Relaxed structures from a DFT study of an O vacancy near the interface of amorphous Al2O3 on amorphous InGaZn4O7

They can include metastable forms and reference structures, such as a clean host or a free molecule. Learned potentials proposed many of the starting structures, and made any amorphous part.

A reaction's end (Al52Ga11In11O154Zn44), relaxed in HSE06:
272
Lattice="11 0 0 0 11 0 0 0 25.5228" pbc="T T T"
Al 3.627 1.363 0.029
Zn 3.582 4.411 0.034
O 8.566 7.763 0.149
Zn 0.565 1.352 0.206
O 5.536 3.91 0.155
Al 10.697 4.594 0.338
Zn 2.226 7.005 0.395
Zn 10.519 7.917 0.422
Zn 5.095 8.634 0.364
Ga 6.65 0.502 0.494
O 7.011 9.734 0.558
In 7.576 5.822 0.658
O 3.21 8.857 0.772
Zn 8.626 2.287 1.416
O 3.003 5.622 1.418
O 6.014 7.202 1.405
O 3.971 1.873 1.685
O 10.437 1.553 1.831
O 6.877 1.361 2.097
O 7.782 3.975 2.055
O 10.879 4.483 2.118
O 0.882 7.608 2.085
In 7.754 8.45 2.095
In 5.73 3.2 2.262
Zn 4.47 6.525 2.38
O 8.652 6.579 2.527
Zn 1.374 5.703 2.578
Zn 2.382 8.915 2.63
Zn 10.75 10.891 2.814
O 9.544 9.36 2.925
Ga 3.062 0.965 3.039
O 1.696 10.696 2.993
Zn 0.341 2.792 3.156
O 4.881 4.878 3.307
Zn 10.503 7.705 3.542
In 8.943 4.827 3.634
O 3.802 7.911 3.624
O 6.956 9.566 3.622
O 4.41 0.016 3.83
Zn 6.311 0.64 3.847
O 2.188 2.453 3.787
O 5.56 2.544 4.353
O 1.972 5.462 4.443
Zn 5.3 8.922 4.457
In 3.446 3.858 4.635
Ga 8.639 9.997 4.573
O 10.208 3.383 4.683
O 10.273 0.144 4.785
Zn 5.756 5.711 4.846
O 0.922 8.361 4.866
O 9.98 6.282 5.002
Zn 2.614 7.315 5.089
O 7.672 0.408 5.341
O 7.587 5.022 5.281
Zn 0.959 10.287 5.322
O 6.337 7.361 5.582
Zn 4.26 0.46 5.714
In 0.395 4.822 5.727
O 8.933 8.595 5.726
Zn 9.42 1.547 5.918
Ga 8.113 6.855 5.915
O 4.645 4.628 6.089
O 2.418 0.216 6.216
In 6.448 3.206 6.184
O 5.076 9.731 6.206
In 10.723 7.897 6.602
O 1.816 3.591 6.663
O 3.249 7.726 6.86
Zn 6.636 10.79 6.902
O 5.378 1.44 7.005
Zn 1.536 1.669 7.027
O 8.185 2.437 7.142
Zn 5.36 8.137 7.276
O 0.567 6.141 7.424
O 0.723 9.485 7.415
Zn 2.795 9.58 7.458
O 10.709 1.476 7.574
O 8.761 6.921 7.723
Zn 4.687 5.103 7.981
O 6.257 4.024 8.187
Zn 2.338 6.783 8.247
O 6.784 9.585 8.41
Zn 9.701 2.842 8.547
Ga 1.975 3.838 8.522
Zn 4.245 1.169 8.565
O 5.588 6.736 8.572
Zn 0.038 10.831 8.608
Zn 6.998 2.352 8.812
O 2.567 2.116 8.854
Zn 7.304 5.61 8.855
Zn 10.239 5.705 8.95
O 3.854 10.284 8.95
O 3.113 5.125 9.12
In 8.356 8.513 9.203
O 8.79 4.445 9.345
O 0.403 3.996 9.426
O 9.553 10.131 9.71
O 2.307 7.774 9.847
O 5.698 1.34 9.908
O 8.572 2.014 10.083
Zn 5.716 10.187 10.057
O 1.205 10.973 10.198
O 10.413 7.122 10.258
O 7.541 7.051 10.406
Zn 5.551 7.206 10.462
In 2.871 9.599 10.726
Ga 8.579 0.354 10.845
In 2.146 1.694 10.943
Ga 8.412 3.656 11.118
Ga 1.05 7.27 11.05
O 6.588 3.843 11.311
Zn 3.48 5.058 11.25
O 4.768 8.799 11.267
O 7.248 10.237 11.278
Ga 5.404 2.403 11.382
O 3.702 3.129 11.4
Zn 0.401 4.391 11.388
Zn 10.87 10.084 11.382
Zn 8.948 6.897 11.74
O 9.59 4.925 11.846
O 3.34 0.284 11.932
O 1.699 5.776 12.033
O 4.958 6.064 12.011
O 1.138 8.814 12.043
O 9.787 0.413 12.223
O 0.756 2.657 12.168
O 9.282 8.508 12.778
O 8.456 2.626 12.885
O 5.723 1.396 12.968
Zn 6.311 4.99 12.969
Zn 4.744 7.78 13.012
Zn 7.698 9.573 13.031
Ga 10.207 2.005 13.168
Al 4.165 0.553 13.439
O 7.855 6.038 13.703
Zn 10.962 8.571 13.672
Zn 9.597 5.226 13.8
O 2.977 7.545 13.863
Ga 6.993 2.498 14.04
Al 1.972 6.081 13.983
Zn 1.715 2.637 14.11
O 6.321 8.303 14.141
Zn 4.54 3.432 14.203
O 2.753 4.451 14.222
O 0.181 6.639 14.194
O 0.314 1.234 14.38
O 3.441 1.799 14.377
O 10.498 3.69 14.388
O 4.207 9.998 14.382
O 7.202 10.621 14.623
Al 2.831 8.923 14.935
O 1.196 9.597 14.85
Al 7.558 7.263 14.957
Al 5.787 9.754 15.265
Al 0.356 0 15.55
O 7.733 1.941 15.754
O 9.065 7.782 15.841
Al 8.087 0.23 15.976
O 4.273 5.781 15.96
O 1.764 6.048 15.969
Al 0.111 6.749 16.012
O 9.686 10.453 15.958
Al 10.755 3.771 16.091
Al 2.879 4.524 16.106
O 1.495 3.271 16.23
O 4.728 3.405 16.262
O 6.78 6.437 16.281
O 5.326 0.189 16.572
Al 5.743 4.993 16.612
O 10.102 5.411 16.581
O 3.141 8.409 16.592
O 6.397 8.943 16.729
O 0.911 0.561 17.04
Al 9.705 8.98 16.955
Al 4.871 1.829 17.092
O 7.362 4.23 17.103
O 0.306 8.197 17.088
O 9.823 2.901 17.24
Al 3.445 6.567 17.346
Al 1.634 2.017 17.503
Al 7.939 2.561 17.52
Al 8.605 5.382 17.594
O 7.72 0.047 17.735
Al 6.449 7.493 17.805
O 3.308 1.573 17.918
O 3.023 4.785 17.888
Al 1.888 8.677 17.855
Al 6.059 10.27 17.987
O 6.172 2.342 18.235
O 5.13 6.323 18.291
O 7.812 6.633 18.591
O 2.495 7.255 18.659
O 9.455 9.445 18.659
O 2.221 10.078 18.826
O 1.102 2.962 18.893
O 5.836 8.771 19.038
O 8.785 1.926 19.094
Al 10.206 3.081 19.097
O 9.223 4.61 19.131
Al 8.922 0.162 19.228
Al 3.338 0.378 19.239
O 5.092 0.137 19.349
Al 2.512 4.207 19.445
Al 5.76 3.099 19.749
O 3.954 3.148 20.08
O 6.489 4.689 20.08
O 1.165 5.307 20.07
Al 5.223 5.92 20.056
O 0.741 8.438 20.101
Al 10.01 8.531 20.051
O 10.673 0.265 20.247
Al 8.215 5.643 20.177
Al 2.05 6.975 20.346
Al 1.188 10.173 20.41
O 9.363 7.017 20.475
O 7.743 10.804 20.548
O 3.595 5.618 20.617
Al 5.002 8.658 20.59
O 2.449 0.453 20.779
Al 6.103 0.36 20.897
O 10.565 3.031 20.928
O 3.287 8.365 20.999
O 5.88 2.08 21.169
O 5.851 7.171 21.157
Al 0.601 4.36 21.417
O 9.537 9.206 21.638
Al 10.752 1.432 21.66
O 5.294 9.989 21.67
Al 4.211 2.664 21.843
O 2.23 3.756 22.034
O 8.397 5.571 22.033
O 1.845 6.645 22.138
Al 9.048 7.32 22.192
Al 8.413 10.493 22.216
O 0.952 10.095 22.343
O 9.236 1.138 22.506
Al 3.303 5.354 22.501
Al 2.349 0.337 22.576
O 3.952 1.165 22.766
O 4.725 4.104 22.805
Al 2.979 8.081 22.763
O 1.069 1.636 22.924
O 6.84 0.336 22.969
O 10.81 4.809 22.953
O 7.636 7.961 22.98
O 4.225 6.845 23.147
Al 5.987 7.23 23.07
Al 8.975 4.594 23.342
O 10.455 7.507 23.268
O 7.572 3.393 23.387
Al 10.627 9.325 23.365
Al 5.064 10.572 23.39
Al 7.904 1.67 23.536
O 3.257 9.858 23.485
Al 0.837 6.362 23.657
Al 1.654 3.281 23.772
O 8.97 9.957 23.881
Al 6.055 4.232 23.988
O 2.288 5.1 24.071
O 5.76 8.875 24.081
O 6.553 5.894 24.192
O 1.947 7.874 24.224
Al 7.705 8.898 24.541
O 3.031 2.755 24.754
Al 2.127 9.587 25.006
O 5.054 0.424 25.07
O 0.406 3.175 25.099
O 9.088 4.75 25.118
O 0.307 9.549 25.07
O 8.016 1.48 25.257
O 0.35 6.16 25.415
O 2.181 0.34 25.48
